Relaxed surfaces of Si2Se (Ama2)

Miller indices refer to the conventional cell with roughly a = 9.8 Å, b = 6.7 Å, c = 3.9 Å. A slab's termination, or an adsorbate's site, needn't be the most stable one. Unless it was free, the lattice is the bulk crystal's, which may come from another functional.

A (100) slab (8 Se and 16 Si atoms), relaxed in r2SCAN:
24
Lattice="3.948 0 0 -0.0908 6.7849 0 0 0 33.4544" pbc="T T F"
Se 2.013 5.737 7.219
Si 1.16 4.21 8.887
Si 2.852 0.356 9.048
Si 3.039 2.851 9.384
Si 0.821 6.238 9.993
Se 2.74 2.057 11.62
Se 0.36 5.413 12.05
Si 2.961 2.97 13.802
Si 0.906 6.364 14.056
Si 0.978 4.065 14.603
Si 2.982 0.722 14.68
Se 0.369 3.26 16.688
Se 2.298 6.653 16.767
Si 0.962 4.114 18.774
Si 2.997 0.672 18.852
Si 2.925 2.972 19.398
Si 0.942 6.362 19.652
Se 2.38 2.021 21.404
Se 0.72 5.45 21.835
Si 2.84 2.845 23.462
Si 1.02 6.243 24.07
Si 0.832 3.748 24.407
Si 3.179 0.817 24.568
Se 0.084 2.345 26.236

A (100) slab (8 Se and 16 Si atoms), relaxed in r2SCAN with the first 12 atoms held:
24
Lattice="3.948 0 0 0.0908 6.7849 0 0 0 31.3713" pbc="T T F"
Si 1.022 2.852 11.839
Si 3.041 6.245 11.839
Si 0.974 0.581 12.561
Si 2.994 3.973 12.561
Se 3.619 3.171 14.644
Se 1.69 6.563 14.644
Si 0.974 0.581 16.727
Si 2.994 3.973 16.727
Si 1.022 2.852 17.45
Si 3.041 6.245 17.45
Se 1.392 1.905 19.533
Se 3.411 5.297 19.533
Si 3.253 4.469 6.446
Si 1.271 3.431 7.246
Si 1.108 1.087 7.724
Si 3.167 6.507 7.734
Se 1.754 2.443 9.584
Se 3.495 5.43 9.753
Si 0.89 2.839 21.541
Si 3.024 6.202 21.704
Si 2.835 3.878 22.341
Si 1 0.633 22.384
Se 1.761 1.028 24.543
Se 2.459 3.356 24.564
